Relaxed structures from a DFT study of the Σ61 (650)[001] symmetric tilt grain boundary in fcc Rh

They can include metastable forms and reference structures, such as a clean host or a free molecule. Learned potentials proposed many of the starting structures, and made any amorphous part.

One form of the boundary (Rh194), relaxed in r2SCAN:
194
Lattice="7.6012 0 0 -1.9003 14.8419 0 0 0 24.0081" pbc="T T T"
Rh 2.849 0.617 0.112
Rh 6.652 0.614 0.117
Rh 0.949 12.762 0.056
Rh 4.751 12.76 0.055
Rh 2.851 3.316 0.212
Rh 6.65 3.308 0.206
Rh 6.651 5.982 0.436
Rh 2.85 5.985 0.554
Rh 2.849 8.638 1.019
Rh -0.952 8.63 1.101
Rh -0.951 11.294 1.345
Rh 2.849 11.28 1.351
Rh -0.951 13.99 1.43
Rh 2.849 13.988 1.428
Rh 0.956 1.848 1.481
Rh 4.744 1.846 1.481
Rh 0.964 4.546 1.626
Rh 4.736 4.545 1.626
Rh 0.963 7.201 2.155
Rh 4.734 7.203 2.163
Rh 0.926 9.813 2.633
Rh 4.77 9.811 2.633
Rh 0.946 12.528 2.748
Rh 4.751 12.521 2.748
Rh 2.848 0.397 2.778
Rh 6.65 0.395 2.779
Rh 6.649 3.078 2.833
Rh 2.849 3.121 2.859
Rh 6.649 5.697 2.961
Rh 2.846 5.792 3.31
Rh 2.847 8.39 3.76
Rh -0.951 8.249 3.954
Rh 0.953 1.675 4.12
Rh 4.744 1.677 4.12
Rh -0.952 11.052 4.082
Rh 2.848 11.086 4.073
Rh -0.955 13.815 4.102
Rh 2.851 13.823 4.101
Rh 0.917 4.366 4.199
Rh 4.778 4.367 4.198
Rh 2.847 0.301 5.437
Rh 6.65 0.306 5.437
Rh 2.848 2.999 5.437
Rh 6.649 2.991 5.437
Rh 6.649 5.93 5.437
Rh 1.461 6.878 5.437
Rh 4.231 6.874 5.437
Rh 0.973 9.616 5.437
Rh 4.721 9.612 5.437
Rh 0.945 12.42 5.437
Rh 4.751 12.41 5.437
Rh 0.917 4.366 6.676
Rh 4.778 4.367 6.676
Rh 0.953 1.675 6.755
Rh 4.744 1.677 6.755
Rh -0.952 11.052 6.793
Rh 2.848 11.086 6.802
Rh -0.955 13.815 6.773
Rh 2.851 13.823 6.774
Rh -0.951 8.249 6.921
Rh 2.847 8.39 7.115
Rh 2.846 5.792 7.565
Rh 6.649 5.697 7.914
Rh 2.849 3.121 8.016
Rh 6.649 3.078 8.041
Rh 2.848 0.397 8.097
Rh 6.65 0.395 8.096
Rh 0.946 12.528 8.127
Rh 4.751 12.521 8.126
Rh 0.926 9.813 8.242
Rh 4.77 9.811 8.242
Rh 0.963 7.201 8.72
Rh 4.734 7.203 8.712
Rh 0.964 4.546 9.249
Rh 4.736 4.545 9.249
Rh 0.956 1.848 9.394
Rh 4.744 1.846 9.394
Rh -0.951 13.99 9.445
Rh 2.849 13.988 9.447
Rh -0.951 11.294 9.53
Rh 2.849 11.28 9.524
Rh -0.952 8.63 9.774
Rh 2.849 8.638 9.856
Rh 2.85 5.985 10.321
Rh 6.651 5.982 10.438
Rh 2.851 3.316 10.663
Rh 6.65 3.308 10.668
Rh 2.849 0.617 10.763
Rh 6.652 0.614 10.758
Rh 0.949 12.762 10.819
Rh 4.751 12.76 10.819
Rh 0.945 10.079 10.981
Rh 4.754 10.079 10.981
Rh 0.97 7.42 11.442
Rh 4.731 7.422 11.437
Rh 0.947 4.763 11.898
Rh 4.755 4.763 11.898
Rh 0.95 2.082 12.059
Rh 4.752 2.08 12.06
Rh -0.951 14.228 12.121
Rh 2.852 14.225 12.116
Rh -0.949 11.534 12.211
Rh 2.85 11.526 12.216
Rh -0.95 8.86 12.441
Rh 2.851 8.857 12.558
Rh 2.852 6.204 13.023
Rh 6.653 6.212 13.105
Rh 6.652 3.548 13.349
Rh 2.852 0.854 13.432
Rh 6.652 0.852 13.434
Rh 2.852 3.562 13.355
Rh 0.957 12.996 13.485
Rh 4.745 12.994 13.485
Rh 0.965 10.296 13.63
Rh 4.737 10.296 13.63
Rh 0.967 7.639 14.167
Rh 4.738 7.641 14.159
Rh 0.931 5.031 14.637
Rh 4.775 5.029 14.637
Rh 0.95 2.32 14.753
Rh 4.755 2.314 14.752
Rh -0.948 11.764 14.838
Rh -0.949 14.447 14.783
Rh 2.853 14.445 14.782
Rh 2.852 11.721 14.863
Rh -0.948 9.145 14.965
Rh 2.855 9.05 15.314
Rh 2.853 6.452 15.764
Rh 6.652 6.593 15.958
Rh 2.85 1.019 16.105
Rh 6.656 1.027 16.106
Rh 2.853 3.756 16.077
Rh 6.653 3.79 16.086
Rh 0.957 13.165 16.124
Rh 4.748 13.167 16.124
Rh 0.923 10.475 16.202
Rh 4.784 10.476 16.203
Rh 0.95 2.432 17.442
Rh 4.755 2.422 17.442
Rh 0.98 5.23 17.442
Rh 4.728 5.225 17.442
Rh 1.47 7.968 17.442
Rh 4.24 7.964 17.442
Rh -0.948 8.912 17.442
Rh 2.853 11.843 17.442
Rh -0.948 11.851 17.442
Rh -0.95 14.536 17.442
Rh 2.854 14.541 17.442
Rh 0.923 10.475 18.681
Rh 4.784 10.476 18.68
Rh 2.85 1.019 18.778
Rh 6.656 1.027 18.777
Rh 2.853 3.756 18.806
Rh 6.653 3.79 18.797
Rh 0.957 13.165 18.759
Rh 4.748 13.167 18.759
Rh 6.652 6.593 18.925
Rh 2.853 6.452 19.119
Rh 2.855 9.05 19.569
Rh -0.948 9.145 19.918
Rh 2.852 11.721 20.02
Rh -0.948 11.764 20.045
Rh 0.95 2.32 20.13
Rh 4.755 2.314 20.131
Rh -0.949 14.447 20.1
Rh 2.853 14.445 20.101
Rh 0.931 5.031 20.246
Rh 4.775 5.029 20.246
Rh 0.967 7.639 20.716
Rh 4.738 7.641 20.724
Rh 0.965 10.296 21.253
Rh 4.737 10.296 21.253
Rh 6.652 0.852 21.449
Rh 0.957 12.996 21.398
Rh 4.745 12.994 21.398
Rh 2.852 0.854 21.451
Rh 6.652 3.548 21.534
Rh 2.852 3.562 21.528
Rh 6.653 6.212 21.778
Rh 2.852 6.204 21.86
Rh 2.851 8.857 22.325
Rh -0.95 8.86 22.443
Rh -0.949 11.534 22.672
Rh 2.85 11.526 22.667
Rh 0.95 2.082 22.824
Rh 4.752 2.08 22.823
Rh -0.951 14.228 22.762
Rh 2.852 14.225 22.767
Rh 0.947 4.763 22.985
Rh 4.755 4.763 22.985
Rh 0.97 7.42 23.441
Rh 4.731 7.422 23.447
Rh 0.945 10.079 23.902
Rh 4.754 10.079 23.902

One form of the boundary (Rh198), relaxed in r2SCAN:
198
Lattice="7.6012 0 0 -1.9003 14.8419 0 0 0 24.4621" pbc="T T T"
Rh -0.95 10.23 0.081
Rh 2.851 10.227 0.069
Rh -0.949 12.905 0.243
Rh 2.85 12.902 0.245
Rh 0.952 0.729 0.309
Rh 4.749 0.728 0.31
Rh 0.945 3.392 0.424
Rh 4.757 3.393 0.425
Rh 0.961 6.064 0.704
Rh 4.741 6.064 0.703
Rh 0.96 8.778 1.243
Rh 4.74 8.778 1.243
Rh 0.944 11.449 1.522
Rh 4.756 11.449 1.522
Rh 0.952 14.113 1.637
Rh 4.748 14.113 1.638
Rh 2.851 1.94 1.702
Rh 6.65 1.937 1.704
Rh 2.85 4.615 1.878
Rh 6.651 4.612 1.866
Rh 6.651 7.319 2.237
Rh 2.85 7.316 2.302
Rh 2.849 9.989 2.737
Rh -0.951 9.985 2.764
Rh 0.951 0.478 3.029
Rh 4.748 0.478 3.03
Rh 2.85 12.638 2.971
Rh -0.951 12.652 2.964
Rh 0.954 3.154 3.112
Rh 4.745 3.155 3.112
Rh 0.966 5.852 3.313
Rh 4.733 5.851 3.313
Rh 0.946 8.539 3.925
Rh 4.752 8.54 3.927
Rh 0.929 11.172 4.282
Rh 4.77 11.169 4.283
Rh 2.849 1.713 4.402
Rh 6.65 1.707 4.401
Rh 0.947 13.868 4.369
Rh 4.751 13.86 4.369
Rh 2.849 4.417 4.515
Rh 6.65 4.37 4.488
Rh 6.649 6.97 4.688
Rh 2.849 7.112 5.014
Rh 2.849 9.749 5.449
Rh -0.951 9.634 5.602
Rh 0.946 0.294 5.736
Rh 4.752 0.302 5.736
Rh -0.951 12.41 5.726
Rh 2.848 12.437 5.715
Rh 0.951 2.971 5.763
Rh 4.746 2.974 5.763
Rh 0.927 5.647 5.862
Rh 4.77 5.647 5.862
Rh 2.848 1.609 7.089
Rh 6.65 1.613 7.089
Rh 2.849 4.282 7.089
Rh 6.65 4.282 7.089
Rh 6.65 7.341 7.089
Rh 1.458 8.216 7.089
Rh 4.238 8.214 7.089
Rh 0.967 10.976 7.089
Rh 4.729 10.974 7.089
Rh 4.75 13.749 7.089
Rh 0.948 13.758 7.089
Rh 0.927 5.647 8.316
Rh 4.77 5.647 8.316
Rh 0.946 0.294 8.442
Rh 4.752 0.302 8.442
Rh 0.951 2.971 8.414
Rh 4.746 2.974 8.415
Rh -0.951 12.41 8.452
Rh 2.848 12.437 8.463
Rh -0.951 9.634 8.576
Rh 2.849 9.749 8.729
Rh 2.849 7.112 9.164
Rh 6.649 6.97 9.49
Rh 2.849 4.417 9.663
Rh 6.65 4.37 9.69
Rh 2.849 1.713 9.776
Rh 6.65 1.707 9.777
Rh 0.947 13.868 9.808
Rh 4.751 13.86 9.809
Rh 0.929 11.172 9.896
Rh 4.77 11.169 9.895
Rh 0.946 8.539 10.253
Rh 4.752 8.54 10.251
Rh 0.966 5.852 10.865
Rh 4.733 5.851 10.865
Rh 0.951 0.478 11.149
Rh 4.748 0.478 11.148
Rh 0.954 3.154 11.066
Rh 4.745 3.155 11.066
Rh 2.85 12.638 11.207
Rh -0.951 12.652 11.214
Rh -0.951 9.985 11.413
Rh 2.849 9.989 11.441
Rh 2.85 7.316 11.876
Rh 6.651 7.319 11.941
Rh 2.85 4.615 12.3
Rh 6.651 4.612 12.312
Rh 2.851 1.94 12.476
Rh 6.65 1.937 12.474
Rh 0.952 14.113 12.541
Rh 4.748 14.113 12.54
Rh 0.944 11.449 12.656
Rh 4.756 11.449 12.656
Rh 0.96 8.778 12.935
Rh 4.74 8.778 12.935
Rh 0.961 6.064 13.474
Rh 4.741 6.064 13.474
Rh 0.945 3.392 13.753
Rh 4.757 3.393 13.753
Rh 0.952 0.729 13.869
Rh 4.749 0.728 13.868
Rh -0.949 12.905 13.935
Rh 2.85 12.902 13.933
Rh -0.95 10.23 14.097
Rh 2.851 10.227 14.109
Rh -0.95 7.523 14.468
Rh 2.851 7.526 14.533
Rh 2.852 4.853 14.968
Rh 6.652 4.857 14.996
Rh 2.851 2.204 15.202
Rh 6.652 2.19 15.195
Rh 0.956 11.687 15.343
Rh 4.747 11.688 15.343
Rh 0.953 14.364 15.261
Rh 4.75 14.364 15.26
Rh 0.968 8.991 15.544
Rh 4.735 8.99 15.544
Rh 0.949 6.301 16.158
Rh 4.755 6.303 16.156
Rh 0.931 3.673 16.514
Rh 4.772 3.67 16.513
Rh 0.95 0.982 16.6
Rh 4.754 0.974 16.601
Rh -0.949 13.135 16.632
Rh 2.852 13.129 16.633
Rh 2.852 10.425 16.746
Rh -0.949 10.471 16.719
Rh -0.948 7.872 16.919
Rh 2.852 7.73 17.245
Rh 2.852 5.093 17.68
Rh 6.652 5.208 17.833
Rh 2.853 2.405 17.946
Rh 6.652 2.432 17.957
Rh 0.955 11.867 17.994
Rh 4.75 11.871 17.995
Rh 0.949 14.54 17.967
Rh 4.755 14.548 17.967
Rh 0.931 9.194 18.093
Rh 4.774 9.195 18.093
Rh 0.951 1.093 19.32
Rh 4.753 1.084 19.32
Rh 0.972 3.868 19.32
Rh 4.734 3.866 19.32
Rh 1.463 6.628 19.32
Rh 4.243 6.626 19.32
Rh -0.949 7.501 19.32
Rh -0.949 10.56 19.32
Rh 2.852 10.56 19.32
Rh -0.949 13.229 19.32
Rh 2.853 13.233 19.32
Rh 0.931 9.194 20.547
Rh 4.774 9.195 20.547
Rh 0.955 11.867 20.646
Rh 4.75 11.871 20.646
Rh 2.853 2.405 20.694
Rh 6.652 2.432 20.683
Rh 0.949 14.54 20.673
Rh 4.755 14.548 20.673
Rh 6.652 5.208 20.807
Rh 2.852 5.093 20.96
Rh 2.852 7.73 21.395
Rh -0.948 7.872 21.721
Rh 2.852 10.425 21.894
Rh -0.949 10.471 21.921
Rh 0.95 0.982 22.04
Rh 4.754 0.974 22.04
Rh -0.949 13.135 22.008
Rh 2.852 13.129 22.007
Rh 0.931 3.673 22.126
Rh 4.772 3.67 22.127
Rh 0.949 6.301 22.482
Rh 4.755 6.303 22.484
Rh 0.968 8.991 23.097
Rh 4.735 8.99 23.096
Rh 0.956 11.687 23.297
Rh 4.747 11.688 23.297
Rh 2.851 2.204 23.438
Rh 6.652 2.19 23.445
Rh 0.953 14.364 23.379
Rh 4.75 14.364 23.38
Rh 6.652 4.857 23.645
Rh 2.852 4.853 23.672
Rh 2.851 7.526 24.107
Rh -0.95 7.523 24.172

One form of the boundary (Rh98), relaxed in r2SCAN:
98
Lattice="3.8006 0 0 1.9003 14.8419 0 0 0 24.1697" pbc="T T T"
Rh 2.85 0.736 0.119
Rh 4.751 12.894 0.072
Rh 2.85 3.417 0.219
Rh 2.85 6.083 0.475
Rh 2.85 8.759 1.088
Rh 2.85 11.425 1.344
Rh 2.85 14.106 1.444
Rh 0.95 1.948 1.491
Rh 0.95 4.643 1.652
Rh 0.95 7.325 2.139
Rh 4.751 9.97 2.596
Rh 2.85 0.491 2.802
Rh 4.751 12.64 2.763
Rh 2.85 3.179 2.878
Rh 2.85 5.859 3.093
Rh 2.85 8.521 3.776
Rh 2.85 11.177 4.074
Rh 2.85 13.88 4.135
Rh 0.95 1.722 4.158
Rh 0.95 4.421 4.255
Rh 0.95 7.143 4.938
Rh 4.751 9.698 5.404
Rh 2.85 0.31 5.483
Rh 2.85 2.974 5.506
Rh 4.751 12.436 5.473
Rh 2.85 5.603 5.611
Rh 0.95 1.614 6.824
Rh 0.95 4.277 6.824
Rh 2.85 8.145 6.824
Rh 2.85 11.029 6.824
Rh 2.85 13.779 6.824
Rh 2.85 5.603 8.036
Rh 2.85 2.974 8.142
Rh 2.85 0.31 8.165
Rh 4.751 9.698 8.244
Rh 4.751 12.436 8.175
Rh 0.95 7.143 8.71
Rh 0.95 4.421 9.392
Rh 0.95 1.722 9.49
Rh 2.85 13.88 9.513
Rh 2.85 11.177 9.574
Rh 2.85 8.521 9.871
Rh 2.85 5.859 10.555
Rh 2.85 0.491 10.845
Rh 2.85 3.179 10.769
Rh 4.751 12.64 10.885
Rh 4.751 9.97 11.052
Rh 0.95 7.325 11.509
Rh 0.95 4.643 11.996
Rh 0.95 1.948 12.156
Rh 2.85 14.106 12.204
Rh 2.85 11.425 12.304
Rh 2.85 8.759 12.56
Rh 2.85 6.083 13.173
Rh 2.85 3.417 13.429
Rh 2.85 0.736 13.529
Rh 4.751 12.894 13.576
Rh 4.751 10.199 13.737
Rh 4.751 7.517 14.224
Rh 0.95 4.871 14.68
Rh 0.95 2.202 14.848
Rh 2.85 14.351 14.887
Rh 2.85 11.663 14.963
Rh 2.85 8.983 15.178
Rh 2.85 6.32 15.861
Rh 2.85 0.962 16.219
Rh 2.85 3.665 16.159
Rh 4.751 13.12 16.243
Rh 4.751 10.421 16.34
Rh 4.751 7.699 17.023
Rh 0.95 5.144 17.489
Rh 0.95 2.406 17.558
Rh 2.85 11.868 17.591
Rh 2.85 14.532 17.568
Rh 2.85 9.239 17.696
Rh 2.85 1.063 18.909
Rh 2.85 3.813 18.909
Rh 2.85 6.697 18.909
Rh 4.751 10.565 18.909
Rh 4.751 13.227 18.909
Rh 2.85 9.239 20.121
Rh 2.85 11.868 20.226
Rh 2.85 14.532 20.249
Rh 0.95 2.406 20.26
Rh 0.95 5.144 20.328
Rh 4.751 7.699 20.795
Rh 4.751 10.421 21.477
Rh 2.85 0.962 21.598
Rh 4.751 13.12 21.575
Rh 2.85 3.665 21.659
Rh 2.85 6.32 21.956
Rh 2.85 8.983 22.639
Rh 2.85 11.663 22.854
Rh 2.85 14.351 22.93
Rh 0.95 2.202 22.969
Rh 0.95 4.871 23.137
Rh 4.751 7.517 23.594
Rh 4.751 10.199 24.081

One form of the boundary (Rh96), relaxed in r2SCAN:
96
Lattice="3.8006 0 0 1.9003 14.8419 0 0 0 23.8144" pbc="T T T"
Rh 1.9 14.839 0.047
Rh 3.801 2.634 0.504
Rh 3.801 5.316 0.676
Rh 3.801 8.032 0.743
Rh 3.801 10.751 0.849
Rh 3.801 13.417 1.174
Rh 1.9 1.196 1.66
Rh 1.9 3.84 1.963
Rh 1.9 6.557 2.04
Rh 1.9 9.272 2.101
Rh 1.9 11.983 2.273
Rh 1.9 14.618 2.82
Rh 3.801 2.367 3.249
Rh 3.801 5.084 3.347
Rh 3.801 7.803 3.38
Rh 3.801 10.522 3.459
Rh 3.801 13.173 3.869
Rh 1.9 0.85 4.577
Rh 1.9 3.628 4.671
Rh 1.9 6.378 4.691
Rh 1.9 9.076 4.711
Rh 1.9 11.761 4.817
Rh 3.801 2.2 6.021
Rh 3.801 4.988 6.02
Rh 3.801 7.701 6.021
Rh 3.801 10.381 6.021
Rh 1.9 14.259 6.222
Rh 1.9 11.709 7.235
Rh 1.9 6.379 7.349
Rh 1.9 9.067 7.33
Rh 1.9 3.645 7.375
Rh 1.9 0.914 7.506
Rh 3.801 13.201 8.084
Rh 3.801 10.524 8.588
Rh 3.801 5.098 8.697
Rh 3.801 7.807 8.664
Rh 3.801 2.39 8.797
Rh 1.9 14.62 9.198
Rh 1.9 11.985 9.764
Rh 1.9 9.279 9.945
Rh 1.9 6.568 10.005
Rh 1.9 3.863 10.087
Rh 1.9 1.207 10.362
Rh 3.801 13.422 10.835
Rh 3.801 10.756 11.196
Rh 3.801 8.039 11.303
Rh 3.801 5.33 11.369
Rh 3.801 2.643 11.527
Rh 0 0.003 11.955
Rh 1.9 12.208 12.412
Rh 1.9 9.526 12.584
Rh 1.9 6.809 12.65
Rh 1.9 4.091 12.756
Rh 1.9 1.425 13.081
Rh 3.801 13.646 13.567
Rh 3.801 8.285 13.947
Rh 3.801 11.002 13.87
Rh 3.801 5.57 14.008
Rh 3.801 2.859 14.18
Rh 3.801 0.224 14.727
Rh 1.9 12.475 15.156
Rh 1.9 7.039 15.287
Rh 1.9 9.758 15.255
Rh 1.9 4.32 15.366
Rh 1.9 1.668 15.777
Rh 3.801 13.992 16.484
Rh 3.801 5.766 16.618
Rh 3.801 8.464 16.598
Rh 3.801 11.214 16.578
Rh 3.801 3.081 16.724
Rh 1.9 4.461 17.928
Rh 1.9 7.141 17.928
Rh 1.9 9.854 17.927
Rh 1.9 12.642 17.928
Rh 3.801 0.583 18.13
Rh 3.801 3.133 19.143
Rh 3.801 5.775 19.237
Rh 3.801 8.463 19.257
Rh 3.801 11.197 19.283
Rh 3.801 13.928 19.413
Rh 1.9 1.641 19.991
Rh 1.9 4.318 20.496
Rh 1.9 7.035 20.571
Rh 1.9 9.744 20.604
Rh 1.9 12.452 20.704
Rh 3.801 0.222 21.105
Rh 3.801 2.856 21.671
Rh 3.801 5.562 21.852
Rh 3.801 8.274 21.913
Rh 3.801 10.979 21.994
Rh 3.801 13.635 22.269
Rh 1.9 1.419 22.742
Rh 1.9 4.086 23.103
Rh 1.9 6.802 23.21
Rh 1.9 9.512 23.276
Rh 1.9 12.199 23.434

One form of the boundary (Rh100), relaxed in r2SCAN:
100
Lattice="3.8006 0 0 1.9003 14.8419 0 0 0 24.6719" pbc="T T T"
Rh 2.85 10.123 0.058
Rh 0.95 0.598 0.337
Rh 2.85 12.786 0.257
Rh 0.95 3.251 0.437
Rh 0.95 5.946 0.679
Rh 4.751 8.681 1.227
Rh 4.751 11.332 1.548
Rh 2.85 1.804 1.733
Rh 4.751 13.978 1.68
Rh 2.85 4.479 1.857
Rh 2.85 7.177 2.15
Rh 2.85 9.871 2.77
Rh 2.85 12.526 3.026
Rh 0.95 0.362 3.074
Rh 0.95 3.024 3.116
Rh 0.95 5.715 3.253
Rh 4.751 8.489 3.994
Rh 2.85 1.62 4.445
Rh 4.751 11.053 4.377
Rh 4.751 13.767 4.432
Rh 2.85 4.268 4.484
Rh 2.85 6.904 4.606
Rh 0.95 0.255 5.801
Rh 0.95 2.912 5.801
Rh 0.95 5.571 5.801
Rh 2.85 9.501 5.801
Rh 2.85 12.377 5.801
Rh 2.85 6.904 6.995
Rh 2.85 4.268 7.118
Rh 2.85 1.62 7.156
Rh 4.751 11.053 7.224
Rh 4.751 13.767 7.169
Rh 4.751 8.489 7.608
Rh 0.95 5.715 8.348
Rh 0.95 0.362 8.527
Rh 0.95 3.024 8.485
Rh 2.85 12.526 8.576
Rh 2.85 9.871 8.832
Rh 2.85 7.177 9.452
Rh 2.85 4.479 9.744
Rh 2.85 1.804 9.868
Rh 4.751 13.978 9.922
Rh 4.751 11.332 10.053
Rh 4.751 8.681 10.375
Rh 0.95 5.946 10.923
Rh 0.95 3.251 11.164
Rh 0.95 0.598 11.265
Rh 2.85 12.786 11.344
Rh 2.85 10.123 11.543
Rh 2.85 7.421 11.969
Rh 2.85 4.719 12.394
Rh 2.85 2.055 12.593
Rh 4.751 14.244 12.673
Rh 4.751 11.591 12.773
Rh 4.751 8.895 13.015
Rh 0.95 6.161 13.563
Rh 0.95 3.51 13.884
Rh 0.95 0.864 14.016
Rh 2.85 13.038 14.069
Rh 2.85 10.363 14.193
Rh 2.85 7.665 14.486
Rh 2.85 4.971 15.106
Rh 2.85 2.316 15.362
Rh 4.751 14.48 15.41
Rh 4.751 11.818 15.452
Rh 4.751 9.127 15.589
Rh 0.95 6.353 16.33
Rh 0.95 3.789 16.713
Rh 0.95 1.075 16.768
Rh 2.85 10.574 16.819
Rh 2.85 13.222 16.781
Rh 2.85 7.938 16.942
Rh 2.85 2.465 18.137
Rh 2.85 5.341 18.137
Rh 4.751 9.271 18.137
Rh 4.751 11.93 18.137
Rh 4.751 14.587 18.137
Rh 2.85 7.938 19.331
Rh 0.95 1.075 19.505
Rh 2.85 10.574 19.454
Rh 2.85 13.222 19.492
Rh 0.95 3.789 19.56
Rh 0.95 6.353 19.944
Rh 4.751 9.127 20.684
Rh 4.751 11.818 20.821
Rh 2.85 2.316 20.912
Rh 4.751 14.48 20.863
Rh 2.85 4.971 21.168
Rh 2.85 7.665 21.788
Rh 2.85 10.363 22.08
Rh 2.85 13.038 22.204
Rh 0.95 0.864 22.258
Rh 0.95 3.51 22.389
Rh 0.95 6.161 22.71
Rh 4.751 8.895 23.258
Rh 4.751 11.591 23.5
Rh 4.751 14.244 23.601
Rh 2.85 2.055 23.68
Rh 2.85 4.719 23.879
Rh 2.85 7.421 24.305

The cleaved cell (Rh194, net moment 0.8 μB), relaxed in r2SCAN:
194
Lattice="7.6012 0 0 -1.9003 14.8419 0 0 0 37.0081" pbc="T T F"
Rh 0.952 4.051 6.892
Rh 4.753 4.051 6.892
Rh 0.953 1.399 7.09
Rh 4.752 1.4 7.09
Rh -0.948 13.553 7.28
Rh 2.853 13.554 7.281
Rh -0.948 10.839 7.495
Rh 2.853 10.838 7.496
Rh -0.949 8.13 7.766
Rh 2.853 8.131 7.771
Rh 2.852 5.477 8.007
Rh 6.652 5.477 8.009
Rh 2.852 2.814 8.188
Rh 6.653 2.813 8.188
Rh 2.853 0.141 8.378
Rh 6.653 0.141 8.378
Rh 0.953 12.299 8.563
Rh 4.753 12.299 8.563
Rh 0.952 9.604 8.808
Rh 4.752 9.604 8.808
Rh 0.953 6.932 9.102
Rh 4.753 6.932 9.104
Rh 0.952 4.283 9.455
Rh 4.754 4.282 9.454
Rh 0.952 1.615 9.674
Rh 4.753 1.614 9.674
Rh -0.949 13.779 9.857
Rh 2.852 13.777 9.859
Rh -0.948 11.089 10.06
Rh 2.853 11.089 10.063
Rh -0.948 8.409 10.332
Rh 2.852 8.409 10.346
Rh 2.853 5.749 10.665
Rh 6.653 5.75 10.668
Rh 2.852 3.082 10.915
Rh 6.652 3.081 10.918
Rh 2.851 0.399 11.111
Rh 6.652 0.4 11.111
Rh 0.951 12.554 11.293
Rh 4.753 12.553 11.293
Rh 0.952 9.859 11.524
Rh 4.752 9.859 11.524
Rh 0.954 7.178 11.837
Rh 4.75 7.179 11.838
Rh 0.951 4.515 12.126
Rh 4.752 4.516 12.126
Rh 4.75 1.849 12.333
Rh 0.952 1.851 12.333
Rh -0.95 14.017 12.498
Rh 2.852 14.014 12.501
Rh -0.949 11.32 12.693
Rh 2.851 11.323 12.695
Rh -0.949 8.631 12.959
Rh 2.85 8.633 12.989
Rh 2.851 5.96 13.33
Rh 6.652 5.962 13.33
Rh 2.851 3.311 13.594
Rh 6.65 3.313 13.596
Rh 2.85 0.645 13.77
Rh 6.652 0.646 13.77
Rh 0.947 12.801 13.928
Rh 4.754 12.802 13.93
Rh 0.955 10.098 14.144
Rh 4.747 10.097 14.143
Rh 0.957 7.409 14.511
Rh 4.745 7.409 14.511
Rh 0.947 4.764 14.859
Rh 4.754 4.765 14.858
Rh 0.954 2.115 15.054
Rh 4.748 2.115 15.054
Rh -0.95 14.278 15.185
Rh 2.849 14.276 15.182
Rh -0.951 11.568 15.337
Rh 2.85 11.563 15.344
Rh -0.951 8.855 15.584
Rh 2.85 8.855 15.675
Rh 2.852 6.205 16.05
Rh 6.65 6.207 16.073
Rh 2.85 3.575 16.341
Rh 6.65 3.565 16.331
Rh 2.852 0.891 16.458
Rh 6.649 0.893 16.457
Rh 0.952 13.034 16.565
Rh 4.746 13.036 16.567
Rh 0.969 10.317 16.744
Rh 4.731 10.317 16.743
Rh 0.949 7.646 17.219
Rh 4.753 7.649 17.224
Rh 0.928 5.044 17.634
Rh 4.772 5.044 17.639
Rh 0.949 2.36 17.774
Rh 4.753 2.355 17.775
Rh -0.95 14.497 17.845
Rh 2.85 14.495 17.842
Rh -0.952 11.804 17.933
Rh 2.849 11.768 17.955
Rh -0.948 9.176 18.08
Rh 2.843 9.068 18.392
Rh 2.85 6.471 18.807
Rh 6.667 6.604 19.011
Rh 2.852 3.794 19.11
Rh 6.65 3.83 19.119
Rh 2.847 1.074 19.154
Rh 6.653 1.085 19.156
Rh 0.953 13.22 19.198
Rh 4.745 13.226 19.197
Rh 0.926 10.524 19.293
Rh 4.768 10.523 19.292
Rh 0.949 2.482 20.5
Rh 4.749 2.474 20.5
Rh 0.977 5.248 20.496
Rh 4.725 5.26 20.498
Rh 1.44 7.969 20.498
Rh 4.199 8 20.499
Rh -0.988 8.911 20.524
Rh -0.954 11.908 20.521
Rh 2.85 11.91 20.522
Rh -0.952 14.596 20.512
Rh 2.849 14.602 20.511
Rh 0.922 10.532 21.744
Rh 4.774 10.531 21.747
Rh 2.847 1.081 21.842
Rh 6.652 1.091 21.837
Rh 6.65 3.84 21.85
Rh 0.952 13.226 21.826
Rh 4.746 13.233 21.826
Rh 2.852 3.801 21.862
Rh 6.664 6.62 21.985
Rh 2.849 6.483 22.187
Rh 2.844 9.079 22.623
Rh -0.947 9.201 22.965
Rh -0.951 11.823 23.104
Rh 2.848 11.778 23.084
Rh 0.946 2.365 23.214
Rh 4.754 2.359 23.214
Rh -0.952 14.506 23.172
Rh 2.85 14.501 23.173
Rh 0.924 5.054 23.345
Rh 4.775 5.054 23.341
Rh 0.948 7.666 23.778
Rh 4.753 7.668 23.77
Rh 0.965 10.34 24.309
Rh 4.735 10.34 24.309
Rh 6.648 0.898 24.548
Rh 0.953 13.047 24.477
Rh 4.746 13.045 24.475
Rh 2.852 0.902 24.552
Rh 2.85 3.587 24.632
Rh 6.65 3.579 24.641
Rh 2.853 6.22 24.902
Rh 6.651 6.234 24.906
Rh 2.85 8.885 25.336
Rh -0.949 8.886 25.463
Rh -0.951 11.588 25.7
Rh 2.852 11.584 25.692
Rh -0.95 14.297 25.82
Rh 2.85 14.294 25.825
Rh 0.948 2.143 25.908
Rh 4.753 2.141 25.909
Rh 0.95 4.799 26.084
Rh 4.75 4.799 26.085
Rh 0.976 7.438 26.442
Rh 4.726 7.44 26.44
Rh 0.952 10.124 26.901
Rh 4.753 10.122 26.9
Rh 0.947 12.831 27.105
Rh 4.756 12.831 27.104
Rh 2.85 0.681 27.208
Rh 6.654 0.681 27.213
Rh 6.651 3.342 27.33
Rh 2.851 3.35 27.345
Rh 2.852 5.975 27.643
Rh 6.653 5.986 27.585
Rh -0.949 8.645 28.136
Rh 2.852 8.62 28.068
Rh -0.948 11.333 28.41
Rh 2.852 11.333 28.394
Rh -0.95 14.041 28.564
Rh 2.855 14.04 28.559
Rh 0.953 1.881 28.653
Rh 4.751 1.878 28.65
Rh 0.973 4.539 28.811
Rh 4.729 4.539 28.807
Rh 0.953 7.152 29.054
Rh 4.75 7.152 29.053
Rh 0.965 9.845 29.444
Rh 4.739 9.845 29.445
Rh 0.955 12.611 29.671
Rh 4.75 12.601 29.674
Rh 2.853 0.486 29.795
Rh 6.653 0.485 29.795
Rh 2.854 3.144 29.92
Rh 6.652 3.127 29.926
Rh 6.651 5.722 30.117
